Relaxed crystal structures

La2O(CN2)2 (C2/c), relaxed in HSE06:
{"group": "C2/c", "cell": {"a": 13.502, "b": 6.25, "c": 6.119, "beta": 104.81}, "sites": [["La", "8f", 0.1003, 0.2142, 0.0756], ["C", "8f", 0.1523, 0.2752, 0.6117], ["O", "4e", 0, 0.974, 0.25], ["N", "8f", 0.0923, 0.3826, 0.4693], ["N", "8f", 0.2079, 0.1612, 0.7533]]}

Lu2O2(CN2) (P-3m1), relaxed in HSE06:
{"group": "P-3m1", "cell": {"a": 3.632, "c": 8.095}, "sites": [["Lu", "2d", "1/3", "2/3", 0.324], ["C", "1a", 0, 0, 0], ["N", "2c", 0, 0, 0.1509], ["O", "2d", "1/3", "2/3", 0.603]]}
